Relaxed surfaces of Na4Pt7Ga6 (Im-3m)

Miller indices refer to the conventional cell with roughly a = 8.3 Å. A slab's termination, or an adsorbate's site, needn't be the most stable one. Unless it was free, the lattice is the bulk crystal's, which may come from another functional.

A (211) slab with O added as an adsorbate (18 Ga, 12 Na, 1 O and 21 Pt atoms), relaxed in RPBE with the first 35 atoms held:
52
Lattice="7.3415 0 0 0 11.9887 0 0 0 25.2025" pbc="T T F"
Na 3.717 2.945 6.024
Ga 4.459 6.033 6.653
Na 1.395 6.013 6.956
Pt 6.259 4.333 7.141
Ga 6.462 1.833 7.23
Pt 6.276 7.639 7.217
Ga 6.363 10.135 7.285
Na 1.594 11.965 7.542
Pt 1.252 3.01 7.843
Pt 1.224 8.969 7.908
Pt 4.968 0.037 8.146
Pt 3.631 4.523 8.625
Pt 3.638 7.505 8.608
Ga 3.443 10.051 8.905
Ga 3.404 1.943 8.969
Ga 5.917 5.983 9.161
Na 6.14 3.108 9.839
Na 6.171 8.855 9.894
Ga 1.579 4.227 10.143
Ga 1.596 7.737 10.136
Ga 6.495 11.981 10.194
Pt 1.241 1.52 10.392
Pt 1.274 10.491 10.375
Na 3.671 0 11.351
Pt 3.671 3.024 11.351
Pt 0 5.998 11.351
Na 3.671 5.999 11.351
Pt 3.671 8.977 11.351
Pt 6.1 1.52 12.31
Pt 6.068 10.491 12.328
Ga 0.847 11.981 12.509
Ga 5.762 4.227 12.56
Ga 5.745 7.737 12.567
Na 1.171 8.855 12.809
Na 1.201 3.108 12.864
Ga 1.527 5.984 13.456
Ga 3.949 1.966 13.806
Ga 3.921 10.031 13.812
Pt 3.671 4.533 14.021
Pt 3.694 7.477 14.095
Pt 2.353 0.024 14.578
Pt 6.144 3.016 14.841
Pt 6.153 8.93 14.806
Na 5.903 11.972 15.122
Pt 1.04 7.503 15.444
Ga 1.072 10.021 15.44
Ga 1.03 1.974 15.489
Pt 1.023 4.51 15.468
Ga 2.934 6.094 16.235
Na 5.976 6.137 16.563
Na 3.895 3.334 16.998
O 4.037 5.518 17.499

A (211) slab with O added as an adsorbate (18 Ga, 12 Na, 1 O and 21 Pt atoms), relaxed in RPBE with the first 35 atoms held:
52
Lattice="7.3415 0 0 0 11.9887 0 0 0 25.2025" pbc="T T F"
Na 3.717 2.945 6.024
Ga 4.459 6.033 6.653
Na 1.395 6.013 6.956
Pt 6.259 4.333 7.141
Ga 6.462 1.833 7.23
Pt 6.276 7.639 7.217
Ga 6.363 10.135 7.285
Na 1.594 11.965 7.542
Pt 1.252 3.01 7.843
Pt 1.224 8.969 7.908
Pt 4.968 0.037 8.146
Pt 3.631 4.523 8.625
Pt 3.638 7.505 8.608
Ga 3.443 10.051 8.905
Ga 3.404 1.943 8.969
Ga 5.917 5.983 9.161
Na 6.14 3.108 9.839
Na 6.171 8.855 9.894
Ga 1.579 4.227 10.143
Ga 1.596 7.737 10.136
Ga 6.495 11.981 10.194
Pt 1.241 1.52 10.392
Pt 1.274 10.491 10.375
Na 3.671 0 11.351
Pt 3.671 3.024 11.351
Pt 0 5.998 11.351
Na 3.671 5.999 11.351
Pt 3.671 8.977 11.351
Pt 6.1 1.52 12.31
Pt 6.068 10.491 12.328
Ga 0.847 11.981 12.509
Ga 5.762 4.227 12.56
Ga 5.745 7.737 12.567
Na 1.171 8.855 12.809
Na 1.201 3.108 12.864
Ga 1.371 5.997 13.625
Ga 3.981 2.016 13.755
Ga 3.912 9.963 13.805
Pt 3.74 4.562 14.146
Pt 3.743 7.45 14.172
Pt 2.539 0.035 14.338
Pt 6.113 8.91 14.783
Pt 6.092 3.066 14.858
Ga 0.763 10.46 15.416
Ga 0.707 1.519 15.46
Pt 1.147 4.093 15.535
Pt 1.185 7.909 15.458
Na 5.331 11.86 15.691
Na 6.09 6.028 15.805
Ga 2.667 6.014 16.08
O 0.132 11.959 16.417
Na 3.608 2.959 16.707

A (211) slab (18 Ga, 12 Na and 21 Pt atoms), relaxed in RPBE with the first 35 atoms held:
51
Lattice="7.3415 0 0 0 11.9887 0 0 0 25.2025" pbc="T T F"
Na 3.717 2.945 6.024
Ga 4.459 6.033 6.653
Na 1.395 6.013 6.956
Pt 6.259 4.333 7.141
Ga 6.462 1.833 7.23
Pt 6.276 7.639 7.217
Ga 6.363 10.135 7.285
Na 1.594 11.965 7.542
Pt 1.252 3.01 7.843
Pt 1.224 8.969 7.908
Pt 4.968 0.037 8.146
Pt 3.631 4.523 8.625
Pt 3.638 7.505 8.608
Ga 3.443 10.051 8.905
Ga 3.404 1.943 8.969
Ga 5.917 5.983 9.161
Na 6.14 3.108 9.839
Na 6.171 8.855 9.894
Ga 1.579 4.227 10.143
Ga 1.596 7.737 10.136
Ga 6.495 11.981 10.194
Pt 1.241 1.52 10.392
Pt 1.274 10.491 10.375
Na 3.671 0 11.351
Pt 3.671 3.024 11.351
Pt 0 5.998 11.351
Na 3.671 5.999 11.351
Pt 3.671 8.977 11.351
Pt 6.1 1.52 12.31
Pt 6.068 10.491 12.328
Ga 0.847 11.981 12.509
Ga 5.762 4.227 12.56
Ga 5.745 7.737 12.567
Na 1.171 8.855 12.809
Na 1.201 3.108 12.864
Ga 1.429 5.982 13.537
Ga 3.934 1.942 13.737
Ga 3.898 10.048 13.803
Pt 3.712 4.521 14.081
Pt 3.706 7.503 14.099
Pt 2.374 0.033 14.55
Pt 6.113 8.968 14.799
Pt 6.083 3.011 14.861
Na 5.745 11.965 15.151
Ga 0.979 10.132 15.411
Ga 0.88 1.835 15.454
Pt 1.064 7.636 15.486
Pt 1.076 4.338 15.562
Na 5.942 6.01 15.74
Ga 2.884 6.032 16.051
Na 3.611 2.934 16.677
